Relaxed crystal structures

Mg3BiSb (P3m1), relaxed in r2SCAN:
{"group": "P3m1", "cell": {"a": 4.614, "c": 7.326}, "sites": [["Mg", "1a", 0, 0, 0], ["Mg", "1b", "1/3", "2/3", 0.2627], ["Mg", "1c", "2/3", "1/3", 0.6405], ["Bi", "1a", 0, 0, 0.4112], ["Sb", "1b", "1/3", "2/3", 0.8638]]}

Mg6Bi2PN (Fm-3m), relaxed in r2SCAN:
{"group": "Fm-3m", "cell": {"a": 9.273}, "sites": [["Mg", "24e", 0.27, 0, 0], ["Bi", "8c", 0.25, 0.25, 0.25], ["P", "4a", 0, 0, 0], ["N", "4b", 0.5, 0.5, 0.5]]}
